Relaxed surfaces of Hf2Nb3Si4 (P21/c)

Miller indices refer to the conventional cell with roughly a = 6.9 Å, b = 6.9 Å, c = 6.7 Å, beta = 109.3°. A slab's termination, or an adsorbate's site, needn't be the most stable one. Unless it was free, the lattice is the bulk crystal's, which may come from another functional.

A (22-1) slab (20 Hf, 30 Nb and 40 Si atoms), relaxed in r2SCAN with the first 28 atoms held:
90
Lattice="9.6785 0 0 1.7118 12.7284 0 0 0 26.3388" pbc="T T F"
Nb 4.913 9.384 11.646
Si 9.723 11.559 12.295
Si 1.66 0.544 12.498
Hf 6.465 3.305 12.466
Si 9.356 3.724 12.507
Si 3.626 3.82 12.514
Nb 2.458 10.823 12.579
Nb 7.281 10.87 12.601
Hf 1.63 5.651 12.78
Nb 8.114 6.039 12.845
Hf 4.92 6.427 12.909
Nb 8.947 1.208 13.088
Nb 4.091 1.255 13.111
Si 2.924 8.258 13.175
Si 6.872 8.353 13.182
Hf 9.763 8.773 13.223
Si 4.889 11.534 13.191
Si 6.505 0.518 13.394
Nb 1.636 2.694 14.043
Si 6.447 4.87 14.693
Si 9.774 6.582 14.896
Hf 4.9 9.344 14.864
Si 7.791 9.763 14.905
Si 2.061 9.859 14.912
Nb 8.86 4.134 14.976
Nb 4.005 4.181 14.999
Hf 9.744 11.69 15.178
Nb 6.549 12.078 15.242
Si 4.44 4.364 7.562
Si 8.592 4.56 7.62
Si 4.851 12.139 7.563
Si 6.562 1.23 7.671
Hf 1.678 3.975 7.88
Nb 7.257 11.573 7.857
Nb 2.412 11.578 7.958
Si 7.638 8.892 8.135
Hf 6.483 6.283 8.189
Nb 3.249 6.63 8.167
Si 2.106 8.971 8.177
Nb 4.195 1.857 8.317
Hf 9.756 7.047 8.316
Si 9.714 12.24 8.304
Si 1.704 1.23 8.41
Nb 8.959 2.027 8.399
Hf 4.902 9.44 8.567
Nb 6.493 3.378 9.158
Hf 9.725 9.974 9.949
Si 1.615 5.557 9.954
Si 4.916 7.224 10.109
Si 2.899 10.381 10.109
Si 6.936 10.509 10.102
Nb 4.024 4.767 10.174
Nb 8.848 4.86 10.238
Nb 0.009 0.008 10.42
Hf 4.893 12.344 10.401
Hf 6.493 0.377 10.504
Nb 2.539 7.894 10.691
Nb 7.351 7.956 10.701
Si 4.496 2.205 10.762
Si 8.419 2.33 10.796
Hf 1.655 2.717 10.82
Si 6.447 5.481 10.811
Si 9.769 7.241 11.026
Hf 3.373 12.452 15.292
Nb 7.378 7.233 15.455
Nb 2.522 7.304 15.516
Si 9.309 1.569 15.562
Si 3.645 1.696 15.575
Si 1.625 4.841 15.597
Hf 6.503 2.107 15.708
Si 4.93 6.531 15.742
Nb 9.731 8.701 16.522
Hf 1.642 2.603 17.149
Nb 7.264 10.068 17.296
Si 4.837 10.836 17.299
Hf 6.477 4.999 17.39
Nb 2.355 10.214 17.372
Si 8.229 12.564 17.431
Nb 3.286 5.456 17.524
Hf 9.74 5.812 17.508
Si 4.436 3.124 17.577
Si 8.572 3.215 17.579
Nb 4.155 0.509 17.722
Nb 8.946 0.517 17.797
Hf 4.872 8.104 17.814
Si 9.671 10.834 18.028
Si 7.635 7.532 18.069
Si 2.103 7.716 18.128
Si 3.411 12.668 18.153
Nb 6.538 2.073 18.653

A (112) slab (20 Hf, 30 Nb and 40 Si atoms), relaxed in r2SCAN with the first 30 atoms held:
90
Lattice="9.6785 0 0 -1.568 12.8905 0 0 0 26.2547" pbc="T T F"
Hf 8.101 7.427 11.015
Nb 6.477 0.114 11.051
Hf 3.286 5.692 11.087
Nb 5.746 3.014 11.204
Nb 0.89 3.053 11.239
Si 3.249 10.897 11.3
Hf 3.283 0.317 11.388
Si 1.314 7.62 11.39
Si 5.262 7.662 11.476
Si 8.083 10.074 11.652
Nb 8.114 4.449 12.235
Si 6.577 11.716 12.818
Si 1.287 1.237 12.994
Si 5.236 1.279 13.08
Hf 3.266 8.582 13.082
Nb 5.659 5.846 13.231
Si 1.732 10.892 13.17
Nb 0.804 5.884 13.266
Hf 3.264 3.207 13.383
Nb 0.072 8.784 13.419
Hf 8.127 1.471 13.455
Nb -0.66 11.684 13.571
Nb 4.163 11.723 13.607
Si 8.09 6.677 13.667
Si 0.425 3.441 13.844
Si 6.155 3.399 13.758
Hf 6.556 8.987 13.756
Si 3.246 5.853 14.02
Nb 3.276 0.229 14.603
Si 1.739 7.495 15.185
Nb 8.112 12.836 7.644
Si 8.1 7.146 8.201
Si 1.308 9.737 8.211
Si 5.189 9.724 8.222
Si 3.289 6.352 8.284
Nb 7.236 1.404 8.627
Si -0.058 2.351 8.611
Hf 4.846 4.17 8.59
Nb 2.288 1.426 8.728
Nb 1.724 4.292 8.762
Hf 3.24 11.609 8.841
Si 6.108 11.803 8.818
Nb 0.842 7.268 8.87
Nb 5.683 7.293 8.903
Hf 8.094 9.823 8.873
Si 0.395 11.818 8.925
Si 4.785 1.422 9.207
Hf 8.118 4.566 9.151
Nb 3.265 8.659 9.793
Si 3.301 3.028 10.484
Si 6.099 5.483 10.648
Hf 8.103 12.783 10.647
Si 0.43 5.496 10.692
Si 8.181 2.226 10.783
Nb 0.817 10.073 10.868
Nb 5.635 10.116 10.882
Si 4.57 9.892 15.39
Hf 8.129 4.383 15.457
Si 6.568 6.728 15.5
Si -1.175 9.947 15.467
Nb 0.832 1.629 15.595
Nb 5.651 1.654 15.602
Nb 4.915 4.568 15.843
Hf 1.726 10.138 15.763
Hf 6.548 11.883 15.752
Nb 4.181 7.442 15.968
Nb -0.673 7.502 15.969
Si 3.231 2.468 16.057
Si -0.282 12.075 16.146
Si 3.726 12.077 16.183
Si 8.095 1.656 16.333
Hf 1.734 4.821 16.279
Nb 6.558 8.911 17.068
Si 6.622 3.257 17.599
Hf 3.279 0.111 17.675
Si -0.289 5.716 17.887
Nb 4.13 10.267 17.938
Hf 6.58 5.976 17.971
Hf 1.736 7.797 17.961
Nb -0.705 10.309 17.972
Nb -0.012 0.4 18.086
Si 1.776 2.406 18.073
Nb 9.066 3.229 18.132
Si 3.716 5.724 18.059
Hf 6.533 0.525 18.229
Nb 4.232 3.204 18.242
Si 4.599 7.828 18.609
Si 8.539 7.813 18.616
Si 1.715 10.42 18.608
Si 6.527 11.23 18.558

A (100) slab (8 Hf, 12 Nb and 16 Si atoms), relaxed in r2SCAN:
36
Lattice="6.6832 0 0 0 6.8425 0 0 0 26.9404" pbc="T T F"
Si 0.046 0.098 7.544
Si 3.387 3.324 7.544
Hf 1.168 4.605 8.356
Hf 4.51 5.659 8.356
Nb 2.17 1.233 8.571
Nb 5.511 2.188 8.571
Si 4.167 0.882 10.243
Si 0.825 2.54 10.243
Si 5.843 4.242 10.167
Si 2.502 6.021 10.167
Nb 3.328 3.424 10.287
Nb 6.67 6.84 10.287
Nb 1.133 4.637 11.846
Nb 4.474 5.627 11.846
Hf 2.215 1.178 12.216
Hf 5.556 2.243 12.216
Si 3.341 3.648 12.984
Si -0.001 6.616 12.984
Si 4.418 0.226 13.957
Si 1.076 3.195 13.957
Hf 5.544 4.6 14.725
Hf 2.203 5.664 14.725
Nb 6.626 1.216 15.094
Nb 3.285 2.205 15.094
Nb 4.431 0.003 16.654
Nb 1.089 3.419 16.654
Si 3.592 4.303 16.697
Si 0.25 5.961 16.697
Si 1.916 0.821 16.774
Si 5.257 2.6 16.774
Nb 5.589 4.654 18.369
Nb 2.248 5.609 18.369
Hf 6.591 1.184 18.584
Hf 3.249 2.237 18.584
Si 1.03 3.519 19.397
Si 4.372 6.745 19.397

A (110) slab (12 Hf, 18 Nb and 24 Si atoms), relaxed in r2SCAN with the first 18 atoms held:
54
Lattice="6.6832 0 0 2.2658 9.4096 0 0 0 28.042" pbc="T T F"
Si 2.503 4.397 12.197
Nb 1.132 2.267 12.5
Nb 2.21 6.969 12.504
Si 3.344 0.772 12.64
Nb 6.683 4.976 12.839
Si 3.339 9.179 13.039
Nb 4.473 2.983 13.175
Nb 5.552 7.684 13.179
Si 4.18 5.554 13.482
Hf 5.539 0.285 14.531
Si 7.522 6.789 14.647
Si 6.686 2.929 14.676
Hf 2.22 4.448 15.105
Nb 3.342 7.464 15.188
Hf 2.197 1.07 15.271
Si 4.415 2.589 15.7
Si 5.845 8.138 15.728
Hf 5.562 5.233 15.845
Si 4.704 8.938 7.445
Nb 2.14 2.09 7.941
Nb 3.537 6.776 7.909
Si 5.724 5.173 7.964
Si 3.477 4.226 8.291
Nb 2.272 9.371 8.264
Nb 6.664 7.457 8.508
Si 4.181 0.598 8.596
Nb 5.579 2.688 8.569
Hf 1.144 4.724 9.788
Si 0.819 1.79 9.983
Si 2.253 7.353 9.959
Hf 4.512 8.874 10.405
Nb 3.34 2.48 10.463
Hf 4.446 5.535 10.597
Si 5.848 3.176 11.04
Si 6.679 7.025 10.999
Hf 5.547 0.247 11.114
Si 2.506 9.365 16.867
Nb 6.592 2.546 17.218
Nb 7.803 7.25 17.221
Si 3.356 5.749 17.307
Nb 4.424 0.536 17.555
Si 7.749 4.75 17.76
Nb 3.297 3.264 17.886
Nb 4.494 7.96 17.872
Si 1.904 1.15 18.097
Hf 5.462 5.254 19.17
Hf 6.675 0.001 19.592
Si 5.303 2.399 19.602
Si 6.678 7.811 19.645
Nb 1.133 3.048 19.76
Hf 2.298 6.007 19.801
Hf 3.206 0.816 20.301
Si 4.32 7.719 20.513
Si 3.507 3.662 20.576

A (12-2) slab (20 Hf, 30 Nb and 40 Si atoms), relaxed in r2SCAN:
90
Lattice="9.5648 0 0 -1.5034 13.0095 0 0 0 26.8652" pbc="T T F"
Si 0.854 12.622 7.544
Nb -0.875 7.763 8.006
Si 1.452 8.833 8.172
Si 6.506 9.006 8.442
Hf 8.701 4.135 8.479
Nb 0.607 1.185 8.559
Hf 4.007 1.609 8.632
Si 6.792 12.506 8.633
Si 4.436 12.645 8.631
Si 6.086 3.579 8.688
Nb 1.571 6.208 8.737
Nb 6.435 6.215 8.706
Si 1.798 3.5 8.811
Hf -0.748 10.694 8.946
Nb 2.438 11.119 8.929
Hf 3.963 8.276 9.329
Nb 3.913 4.717 9.638
Si 8.802 6.291 9.933
Si 0.866 12.911 9.883
Nb 7.156 1.504 10.004
Hf 5.672 10.898 10.528
Si -0.164 2.648 10.591
Si 4.951 2.756 10.887
Nb 7.149 8.087 10.852
Hf 0.862 8.484 10.853
Si 5.24 6.43 11.034
Si 2.816 6.558 11.048
Nb 8.061 12.996 11.04
Nb 3.284 12.997 11.071
Si 3.112 10.251 11.201
Hf 7.176 4.497 11.279
Nb 0.92 4.871 11.259
Hf 2.396 2.083 11.567
Si 8.222 10.305 11.551
Nb 0.868 11.484 11.984
Si 7.211 0.092 12.216
Si -0.709 6.705 12.258
Nb 4.106 8.291 12.512
Hf 4.082 4.711 12.897
Si 6.305 9.491 12.955
Nb 5.571 1.879 13.197
Hf 8.839 2.269 13.227
Si 1.869 9.512 13.263
Si 3.648 0.214 13.448
Si 1.247 0.351 13.418
Nb 1.696 6.788 13.433
Nb 6.478 6.788 13.433
Si 1.523 4.064 13.602
Hf 4.118 11.306 13.638
Nb 7.386 11.696 13.669
Si 6.652 4.084 13.91
Hf -0.69 8.864 13.968
Nb 8.85 5.284 14.354
Si 7.249 0.474 14.649
Si 4.101 6.87 14.607
Nb 2.523 2.091 14.881
Si 4.734 3.27 15.314
Hf 0.995 11.492 15.298
Nb 2.472 8.704 15.606
Hf 5.78 9.079 15.587
Si 0.28 3.324 15.664
Nb 0.107 0.579 15.794
Nb 4.896 0.579 15.826
Si 0.576 7.017 15.817
Si 7.717 7.145 15.831
Hf 2.529 5.092 16.012
Nb 5.807 5.488 16.013
Si 8.005 10.819 15.979
Hf 7.284 2.677 16.337
Si 3.556 10.927 16.274
Si 4.154 7.284 16.932
Nb 5.8 12.071 16.861
Si 2.525 0.665 16.982
Nb -0.522 8.858 17.227
Hf -0.572 5.3 17.536
Nb 0.954 2.456 17.936
Hf 4.14 2.881 17.919
Nb 1.821 7.367 18.128
Si 1.594 10.076 18.054
Si 8.521 0.93 18.235
Si 6.165 1.069 18.232
Nb 6.522 7.36 18.159
Si 6.87 9.996 18.178
Hf -0.615 11.966 18.234
Nb 2.784 12.391 18.306
Si 6.45 4.57 18.423
Hf 4.256 9.44 18.386
Si 1.939 4.742 18.694
Nb 4.267 5.812 18.86
Si 2.537 0.954 19.321

A (12-1) slab (16 Hf, 24 Nb and 32 Si atoms), relaxed in r2SCAN with the first 27 atoms held:
72
Lattice="7.8251 0 0 -0.2797 12.9825 0 0 0 26.2524" pbc="T T F"
Hf 4.798 1.752 11.234
Si 3.871 12.091 11.241
Si 1.509 5.881 11.415
Nb 1.69 10.557 11.456
Hf 6.685 4.664 11.771
Nb 1.886 0.541 11.861
Hf 4.634 9.4 11.952
Nb 1.803 3.507 12.267
Si 1.984 8.183 12.307
Si 7.448 1.974 12.482
Hf 6.52 12.313 12.489
Si 4.304 3.894 12.927
Nb 3.69 6.369 12.884
Si 6.19 7.133 12.937
Nb 7.545 9.376 13.315
Si 3.242 1.876 13.703
Si 1.076 11.62 13.693
Nb 3.576 12.383 13.746
Si 0.098 3.796 14.148
Hf 0.746 6.44 14.141
Si 5.282 10.569 14.323
Nb 5.742 2.263 14.363
Hf 2.632 9.352 14.678
Nb 5.659 5.229 14.769
Hf 0.861 1.106 14.859
Nb 5.576 8.195 15.174
Si 5.757 12.871 15.215
Nb 7.467 12.949 7.719
Si 1.461 2.107 7.806
Si 3.289 5.682 7.9
Nb 3.795 3.19 8.048
Si 0.12 7.4 8.219
Si 5.469 1.218 8.406
Nb 5.784 5.969 8.646
Hf 0.668 10.053 8.571
Nb 5.672 8.832 8.979
Hf 2.603 12.975 9.01
Hf 0.916 4.728 9.051
Si 3.392 10.278 9.18
Si 6.091 3.548 9.261
Nb 5.601 11.815 9.415
Hf 2.732 7.657 9.651
Nb 7.719 1.648 9.932
Si 2.381 2.458 10.022
Si 0.242 12.19 10.075
Nb 3.783 4.681 10.417
Si 5.115 6.961 10.797
Nb 7.628 7.696 10.839
Si 6.982 10.157 10.832
Hf 2.764 3.993 15.392
Si 3.39 6.694 15.39
Si 0.283 8.569 15.812
Nb 7.463 11.041 15.784
Si 2.142 11.793 15.826
Nb 3.749 1.083 16.202
Si 5.145 3.306 16.581
Nb 7.636 4.123 16.688
Si 7.015 6.571 16.664
Hf 4.514 11.09 16.957
Nb 1.676 6.896 17.204
Si 1.446 2.247 17.394
Si 3.846 8.469 17.453
Hf 6.62 1.052 17.572
Hf 4.616 5.743 17.62
Nb 1.598 9.935 17.632
Hf 6.54 8.817 17.994
Nb 1.48 12.802 17.972
Si 2.139 4.536 18.123
Si 7.141 11.384 18.409
Nb 3.771 2.557 18.573
Si 4.26 0.067 18.714
Si 6.095 3.589 18.721

A (21-2) slab (16 Hf, 24 Nb and 32 Si atoms), relaxed in r2SCAN with the first 31 atoms held:
72
Lattice="7.8251 0 0 3.7727 14.7551 0 0 0 25.1644" pbc="T T F"
Nb 1.803 6.357 10.859
Si 2.417 0.476 10.986
Si 6.037 1.696 11.099
Si 3.242 4.192 11.054
Hf 6.685 7.583 11.144
Hf 10.572 11.266 11.128
Nb 5.659 12.613 11.337
Hf 0.861 2.888 11.531
Hf 8.571 13.961 11.547
Si 4.304 6.279 11.62
Si 9.334 8.775 11.576
Si 5.128 9.995 11.689
Nb 5.742 4.114 11.815
Nb 7.629 10.579 12.183
Si 7.923 5.478 12.548
Nb 3.773 2.062 12.616
Si 11.22 13.402 12.685
Nb 3.69 8.301 13.05
Nb 1.803 0.011 13.418
Si 6.19 8.885 13.544
Si 7.014 12.601 13.612
Hf 6.685 1.237 13.702
Hf 2.747 4.919 13.686
Si 9.809 10.105 13.657
Nb 5.659 6.267 13.896
Si 1.509 2.429 14.134
Hf 8.571 7.614 14.105
Hf 4.634 11.296 14.089
Si 5.128 3.649 14.247
Si 8.077 14.687 14.179
Nb 9.515 12.523 14.373
Nb 11.535 14.702 7.643
Si 7.552 11.439 7.694
Nb 7.798 6.213 8.114
Si 2.391 6.876 8.298
Nb 9.676 12.647 8.416
Si 6.075 7.975 8.513
Si 3.27 10.461 8.461
Si 5.492 0.405 8.772
Hf 6.857 2.806 8.812
Nb 1.813 4.227 8.849
Hf 6.679 13.876 8.761
Si 1.468 1.574 8.851
Si 4.361 12.558 8.897
Hf 8.71 9.21 8.994
Hf 4.789 5.537 9.107
Nb 5.804 10.434 9.287
Nb 3.88 2.216 9.679
Nb 3.79 8.391 9.997
Si 7.965 11.812 10.034
Si 7.442 4.995 10.174
Nb 11.507 14.625 10.419
Nb 7.62 4.266 14.898
Si 3.878 13.866 15.049
Si 3.349 7.069 15.194
Nb 7.531 10.495 15.237
Nb 3.676 1.929 15.551
Nb 5.505 8.454 15.952
Hf 6.526 13.357 16.125
Si 6.986 6.369 16.213
Hf 2.597 9.659 16.241
Si 6.128 2.552 16.311
Si 2.071 3.771 16.344
Hf 0.712 1.267 16.404
Nb 9.538 14.661 16.388
Hf 4.606 5.007 16.454
Si 5.26 10.916 16.724
Nb 1.641 6.249 16.807
Si 8.039 8.42 16.778
Si 8.931 12.006 16.929
Nb 3.522 12.662 17.119
Si 3.748 7.429 17.527

A (11-2) slab (16 Hf, 24 Nb and 32 Si atoms), relaxed in r2SCAN with the first 28 atoms held:
72
Lattice="9.6785 0 0 -1.5611 10.277 0 0 0 26.5741" pbc="T T F"
Hf 6.49 5.509 11.169
Si 1.667 2.129 11.452
Hf 1.633 10.045 11.637
Nb 4.109 2.835 11.716
Nb 8.932 2.853 11.765
Nb 0 0 11.954
Nb -0.815 7.424 12.143
Nb 4.008 7.442 12.193
Hf 6.484 0.232 12.272
Si 6.45 8.148 12.456
Hf 1.627 4.768 12.74
Si 4.518 5.039 13.063
Si 8.467 5.102 13.135
Si 1.616 7.504 13.078
Nb 6.477 3.228 13.439
Si 4.488 1.354 13.743
Si 8.437 1.417 13.815
Si 0.099 9.229 13.8
Hf 1.649 1.688 14.138
Si 4.944 8.585 14.422
Hf 6.471 6.224 14.606
Nb 2.53 9.309 14.735
Nb 7.386 9.291 14.686
Nb 3.276 6.456 14.924
Nb 4.023 3.603 15.113
Nb 8.846 3.621 15.162
Hf 0.082 6.688 15.242
Si 1.609 4.327 15.426
Nb 8.037 0.53 7.658
Si -1.154 9.132 7.791
Si 4.454 9.126 7.848
Si 1.689 6.377 7.857
Hf 1.667 9.162 8.322
Si 6.518 5.853 8.418
Nb -0.685 6.672 8.745
Nb 4.039 6.701 8.808
Hf 8.047 3.564 8.864
Nb 4.916 3.806 9.013
Si 3.151 1.759 9.161
Nb 0.641 1.014 9.264
Nb 5.602 0.992 9.265
Hf 1.661 4.077 9.414
Hf 6.49 8.596 9.68
Si 7.994 1.026 10.137
Si -0.346 8.877 10.066
Si 3.647 8.931 10.174
Nb 1.64 7.05 10.484
Si -0.37 5.186 10.763
Si 3.637 5.223 10.818
Si 6.489 2.775 10.87
Hf 6.473 0.958 15.697
Si 6.451 3.699 16.023
Si 9.324 1.241 16.054
Si 3.648 1.264 16.092
Nb 0.079 9.706 16.373
Si 7.766 7.808 16.684
Si 4.95 5.415 16.837
Si 2.045 7.869 16.789
Hf 4.91 8.142 17.196
Hf 1.631 2.399 17.446
Nb 2.575 5.464 17.588
Nb 7.38 5.488 17.612
Si 0.115 4.731 17.714
Nb 8.053 2.655 17.843
Hf 4.869 2.816 17.98
Nb 7.373 10.036 18.058
Nb 2.418 10.056 18.115
Si 6.458 0.617 18.441
Hf 0.064 7.631 18.574
Si 1.61 0.105 18.996
Si 2.812 7.61 19.011
Si 7.015 7.627 18.96

A (11-3) slab (20 Hf, 30 Nb and 40 Si atoms), relaxed in r2SCAN:
90
Lattice="9.6785 0 0 3.2799 14.4073 0 0 0 24.5294" pbc="T T F"
Si 6.511 11.403 7.485
Si 6.016 3.365 7.806
Nb 10.332 5.838 7.814
Nb 5.528 5.873 7.79
Hf 3.189 3.251 7.896
Si 11.333 10.81 7.907
Si 3.637 14.063 7.926
Nb 7.963 1.454 8.049
Si 10.101 3.36 8.03
Si 7.961 6.689 7.95
Hf 3.244 8.574 7.953
Si 9.364 14 7.961
Nb 9.739 8.678 8.08
Si 3.124 5.819 8.401
Nb 4.125 11.511 8.418
Nb 8.862 11.522 8.493
Hf 6.5 14.018 8.492
Hf 6.457 8.888 8.573
Hf 8.039 4.207 9.614
Si 11.327 7.28 9.649
Nb 5.624 1.545 9.659
Hf 11.335 13.192 9.736
Nb 0.728 1.519 9.772
Nb 4.796 4.37 10.083
Si 6.497 6.534 10.064
Si 4.461 9.684 10.133
Si 4.471 13.401 10.127
Si 3.18 2.065 10.208
Si 8.466 9.688 10.152
Nb 6.478 11.559 10.206
Si 8.515 13.461 10.247
Hf 1.647 4.527 10.496
Nb 8.935 7.175 10.488
Hf 11.322 9.903 10.536
Si 8.026 1.399 10.625
Nb 4.066 7.189 10.577
Si 6.519 2.97 11.65
Hf 6.471 8.859 11.938
Nb 4.03 11.593 11.899
Nb 8.82 11.582 11.949
Hf 6.455 14.212 11.894
Si 9.336 5.306 12.144
Si 1.677 2.168 12.205
Si 3.599 5.35 12.248
Nb 0 0 12.265
Nb 1.64 7.204 12.265
Si 9.359 9.057 12.281
Si 11.282 12.24 12.324
Si 3.623 9.102 12.386
Hf 6.503 0.195 12.635
Nb 4.138 2.826 12.58
Nb 8.929 2.814 12.63
Hf 6.487 5.548 12.592
Si 6.439 11.437 12.879
Si 4.932 13.008 13.904
Hf 1.637 4.504 13.994
Nb 4.024 7.232 14.042
Nb 8.892 7.219 13.953
Hf 11.311 9.881 14.033
Si 4.444 0.946 14.283
Nb 6.48 2.848 14.324
Si 9.779 12.343 14.321
Si 8.487 1.006 14.403
Si 4.492 4.72 14.377
Si 8.497 4.724 14.397
Nb 8.162 10.037 14.447
Si 6.461 7.873 14.466
Hf 1.623 1.216 14.793
Nb 12.231 12.889 14.758
Si 1.632 7.128 14.88
Hf 4.92 10.2 14.916
Nb 7.335 12.862 14.87
Hf 6.458 0.389 16.037
Nb 4.096 2.885 16.037
Hf 6.501 5.519 15.956
Nb 8.833 2.896 16.111
Si 9.834 8.589 16.128
Nb 3.219 5.729 16.449
Si 2.858 11.047 16.5
Nb 4.995 12.953 16.481
Si 9.322 0.345 16.604
Si 3.595 0.408 16.568
Si 1.625 3.597 16.622
Hf 9.715 5.833 16.577
Si 4.997 7.718 16.579
Hf 9.77 11.156 16.634
Nb 7.431 8.535 16.739
Nb 2.627 8.569 16.715
Si 6.942 11.043 16.724
Si 6.448 3.004 17.044

A (031) slab (20 Hf, 30 Nb and 40 Si atoms), relaxed in r2SCAN:
90
Lattice="6.845 0 0 0.2082 20.1186 0 0 0 24.8159" pbc="T T F"
Si 2.411 14.311 7.518
Si 5.669 17.632 7.509
Nb 5.667 0.13 7.586
Nb 4.558 3.47 7.815
Si 1.899 7.266 7.992
Si 5.727 5.772 8.052
Si 0.249 9.084 8.102
Si 3.904 10.734 8.092
Hf 2.357 1.287 8.232
Hf 1.281 4.484 8.242
Nb 4.594 8.211 8.212
Nb 1.254 18.326 8.154
Hf 1.398 11.936 8.38
Hf 6.983 15.43 8.423
Si 3.845 19.034 8.417
Si 6.647 2.263 8.557
Nb 4.489 13.194 8.593
Nb 3.534 16.401 8.626
Nb 3.528 6.014 9.614
Si 0.219 0.15 9.696
Nb 2.366 9.265 9.735
Si 3.185 3.364 9.835
Si 6.62 13.226 10.064
Hf 6.883 7.112 10.178
Hf 5.807 10.429 10.171
Si 1.564 16.714 10.221
Nb 5.759 4.126 10.281
Si 3.34 11.634 10.273
Nb 2.412 14.157 10.257
Si 4.978 15.142 10.268
Hf 5.887 17.957 10.334
Hf 4.602 1.132 10.462
Nb 2.463 19.102 10.692
Si 4.404 8.155 10.813
Nb 1.152 2.267 10.913
Si 1.521 4.925 10.872
Nb 1.262 11.932 11.761
Si 4.859 6.033 11.89
Si 0.945 9.271 11.864
Nb 7.001 15.246 11.868
Hf 4.677 13.064 12.201
Hf 3.557 16.381 12.227
Si 4.468 19.193 12.292
Nb 0 0 12.408
Si 5.957 2.489 12.426
Nb 3.527 10.059 12.408
Si 1.096 17.63 12.39
Si 2.585 0.926 12.524
Hf 3.496 3.737 12.589
Hf 2.376 7.055 12.615
Nb 0.052 4.872 12.948
Si 2.194 14.085 12.926
Si 6.109 10.847 12.952
Nb 5.791 8.186 13.054
Si 5.532 15.194 13.944
Nb 5.901 17.852 13.903
Si 2.65 11.963 14.003
Nb 4.59 1.017 14.124
Hf 2.451 18.986 14.354
Hf 1.166 2.161 14.482
Si 2.076 4.977 14.548
Si 3.713 8.485 14.543
Nb 1.294 15.992 14.535
Si 5.489 3.405 14.595
Nb 4.641 5.962 14.559
Hf 1.246 9.689 14.644
Hf 0.17 13.007 14.638
Si 0.433 6.893 14.752
Si 3.869 16.754 14.981
Nb 4.687 10.854 15.081
Si 6.834 19.968 15.12
Nb 3.525 14.105 15.202
Nb 3.519 3.718 16.189
Nb 2.564 6.925 16.223
Si 0.407 17.855 16.259
Si 3.208 1.085 16.399
Hf 0.07 4.688 16.393
Hf 5.655 8.183 16.436
Nb 2.46 11.907 16.603
Hf 5.772 15.635 16.574
Hf 4.696 18.831 16.584
Nb 5.799 1.792 16.662
Si 3.149 9.385 16.724
Si 6.804 11.035 16.714
Si 5.154 12.852 16.824
Si 1.327 14.347 16.764
Nb 2.495 16.649 17.001
Nb 1.386 19.989 17.23
Si 1.384 2.486 17.307
Si 4.642 5.808 17.297

A (21-2) slab (16 Hf, 24 Nb and 32 Si atoms), relaxed in r2SCAN with the first 31 atoms held:
72
Lattice="7.8251 0 0 3.7727 14.7551 0 0 0 24.868" pbc="T T F"
Nb 11.515 14.647 10.56
Nb 1.803 6.357 10.928
Si 2.417 0.476 11.054
Si 3.242 4.192 11.123
Si 6.037 1.696 11.167
Hf 6.685 7.583 11.212
Hf 10.572 11.266 11.196
Nb 5.659 12.613 11.406
Hf 0.861 2.888 11.599
Si 9.334 8.775 11.645
Hf 8.571 13.961 11.616
Si 4.304 6.279 11.689
Si 5.128 9.995 11.758
Nb 5.742 4.114 11.884
Nb 7.629 10.579 12.252
Si 7.923 5.478 12.616
Nb 3.773 2.062 12.685
Si 11.22 13.402 12.753
Nb 3.69 8.301 13.118
Nb 1.803 0.011 13.486
Si 6.19 8.885 13.612
Si 9.809 10.105 13.725
Si 7.014 12.601 13.681
Hf 6.685 1.237 13.77
Hf 2.747 4.919 13.754
Nb 5.659 6.267 13.964
Si 1.509 2.429 14.203
Hf 8.571 7.614 14.174
Hf 4.634 11.296 14.158
Si 8.077 14.687 14.247
Si 5.128 3.649 14.316
Si 4.381 3.588 7.639
Nb 11.534 14.724 7.723
Si 7.538 11.46 7.761
Nb 7.806 6.285 8.178
Si 2.377 6.915 8.385
Si 3.266 10.471 8.527
Nb 9.67 12.637 8.492
Si 6.076 8.025 8.569
Hf 6.78 2.792 8.806
Nb 1.936 4.231 8.808
Hf 6.655 13.875 8.84
Si 5.523 0.359 8.934
Si 1.422 1.583 8.959
Si 4.333 12.58 9
Hf 8.693 9.233 9.079
Hf 4.806 5.641 9.169
Nb 5.794 10.467 9.362
Nb 3.874 2.208 9.708
Nb 3.783 8.408 10.074
Si 7.959 11.819 10.108
Si 7.479 4.968 10.191
Nb 9.507 12.52 14.463
Nb 7.629 4.262 14.969
Si 3.873 13.86 15.116
Si 3.385 7.118 15.336
Nb 7.513 10.48 15.325
Nb 3.679 1.926 15.607
Nb 5.533 8.429 15.977
Hf 2.608 9.736 16.238
Hf 6.513 13.332 16.193
Si 6.994 6.352 16.342
Si 6.131 2.551 16.376
Si 2.063 3.74 16.41
Hf 0.73 1.253 16.46
Hf 4.565 4.969 16.509
Nb 9.523 14.655 16.455
Nb 1.674 6.192 16.796
Si 5.206 10.839 16.809
Si 8.118 8.413 16.861
Si 8.915 12.008 17.013
Nb 3.518 12.649 17.185
